Relaxed structures from a DFT study of Mg on Zn's site next to interstitial H in ZnO (P63mc)

They can include metastable forms, forms that only their symmetry keeps from distorting, and reference structures, such as a clean host or a free molecule. Many lattices were held, and may come from another functional. Learned potentials proposed many of the starting structures, and made any amorphous part.

A supercell with the defect (1 H, 1 Mg, 70 O and 69 Zn atoms, charge +1), relaxed in r2SCAN:
141
Lattice="0 11.2078 -5.2115 8.0885 -8.4059 -5.2115 -8.0885 -8.4059 -5.2115" pbc="T T T"
O 0.007 -9.33 -13.669
O -0.004 -3.726 -13.594
Zn 0.014 -7.467 -13.023
Zn -1.63 -4.68 -12.998
Zn 1.618 -4.679 -12.995
Zn -3.228 -1.871 -13.037
Zn 0.004 -1.844 -12.988
Zn 3.23 -1.842 -12.984
O 0.007 -13.072 -11.053
O -1.603 -10.27 -11.053
O 1.618 -10.279 -11.057
O -3.199 -7.484 -11.068
O -3.233 -1.856 -11.061
O -4.868 0.952 -11.063
O 0.011 -7.475 -11.05
O 3.225 -7.475 -11.049
O -1.625 -4.674 -11.03
O 1.618 -4.676 -11.028
O 0.007 -1.861 -11.016
O 3.229 -1.861 -11.014
O -1.613 0.944 -11.043
O 1.618 0.933 -11.024
O 4.849 0.944 -11.043
Zn -1.616 -12.125 -10.42
Zn 1.618 -12.131 -10.404
Zn 0.011 -9.34 -10.415
Zn -1.592 -6.542 -10.41
Zn 1.618 -6.543 -10.401
Zn -3.227 -3.71 -10.418
Zn -0.001 -3.739 -10.419
Zn 3.236 -3.739 -10.419
Zn -4.846 -0.924 -10.435
Zn -1.622 -0.926 -10.426
Zn 1.617 -0.924 -10.378
Zn 4.856 -0.926 -10.424
Mg -6.471 1.826 -10.413
Zn -3.238 1.86 -10.428
Zn 0.004 1.864 -10.392
Zn 3.233 1.863 -10.391
Zn 6.476 1.861 -10.428
Zn -0.119 -14.865 -10.319
O -4.838 -6.526 -8.487
O -6.472 -3.737 -8.454
O -4.858 -0.924 -8.457
O -1.632 -0.937 -8.451
O 4.87 -0.937 -8.45
O -6.469 1.882 -8.468
O -3.248 1.874 -8.452
O 6.486 1.875 -8.452
O -1.631 4.668 -8.455
O 1.618 4.679 -8.458
O 4.867 4.668 -8.454
O -1.608 -12.139 -8.443
O 1.617 -12.138 -8.432
O -3.234 -9.338 -8.45
O 0.004 -9.342 -8.44
O 3.229 -9.342 -8.439
O -1.621 -6.547 -8.435
O 1.618 -6.545 -8.427
O 4.856 -6.547 -8.434
O -3.243 -3.736 -8.443
O -0.005 -3.75 -8.443
O 3.24 -3.75 -8.442
O 6.479 -3.736 -8.443
O 1.618 -0.929 -8.387
O 0.007 1.862 -8.399
O 3.229 1.86 -8.399
O -4.848 4.68 -8.379
Zn -4.834 -10.289 -7.824
Zn -1.613 -10.271 -7.812
Zn 1.616 -10.269 -7.793
Zn 4.846 -10.27 -7.812
Zn -3.238 -7.477 -7.818
Zn -0.001 -7.48 -7.807
Zn 3.236 -7.478 -7.804
Zn -4.861 -4.66 -7.819
Zn -1.626 -4.676 -7.82
Zn 1.616 -4.672 -7.819
Zn 4.863 -4.674 -7.819
Zn -6.468 -1.864 -7.822
Zn -3.25 -1.866 -7.817
Zn -0.025 -1.884 -7.845
Zn 3.263 -1.884 -7.844
Zn 6.489 -1.865 -7.815
Zn -4.862 0.938 -7.81
Zn -1.641 0.925 -7.838
Zn 1.617 0.933 -7.761
Zn 4.88 0.926 -7.839
Zn -3.222 3.725 -7.786
Zn -0.001 3.76 -7.843
Zn 3.236 3.755 -7.845
Zn -1.631 6.535 -7.827
Zn 1.619 6.545 -7.827
H -6.463 -7.209 -6.59
O -0.043 -1.899 -5.863
O 3.279 -1.898 -5.863
O -1.655 0.921 -5.858
O -0.002 3.78 -5.861
O 3.238 3.78 -5.862
O 0.015 9.358 -5.853
O -3.247 -7.474 -5.842
O 0 -7.484 -5.826
O 3.236 -7.484 -5.825
O 6.484 -7.473 -5.843
O -4.86 -4.668 -5.842
O -1.639 -4.682 -5.841
O 1.618 -4.668 -5.841
O 4.874 -4.681 -5.84
O -3.25 -1.865 -5.842
O -3.228 3.731 -5.818
O -1.621 6.55 -5.849
O 1.618 6.558 -5.849
O 1.617 0.926 -5.704
O -6.469 -7.429 -5.647
Zn 1.618 -1.076 -5.329
Zn -0.104 1.933 -5.311
Zn 3.337 1.933 -5.311
Zn -1.613 -6.547 -5.221
Zn 1.618 -6.537 -5.225
Zn 4.848 -6.546 -5.221
Zn -0.017 -3.767 -5.216
Zn 3.25 -3.765 -5.215
Zn -3.236 -3.721 -5.21
Zn -4.864 -0.934 -5.204
Zn -1.635 -0.94 -5.214
Zn 4.871 -0.94 -5.214
Zn -3.262 1.864 -5.196
Zn -1.626 4.697 -5.206
Zn 1.618 4.698 -5.218
Zn -0.006 7.482 -5.225
Zn -4.729 -6.458 -5.103
Zn 1.615 0.896 -3.443
O 1.618 -1.002 -3.296
O -0.019 1.881 -3.277
O -3.247 -3.732 -3.232
O -0.008 -3.745 -3.243
O 3.243 -3.744 -3.242
O -1.62 -0.934 -3.239
Zn -0.019 -1.886 -2.615
Zn -1.616 0.925 -2.608
Zn 0.005 3.745 -2.606
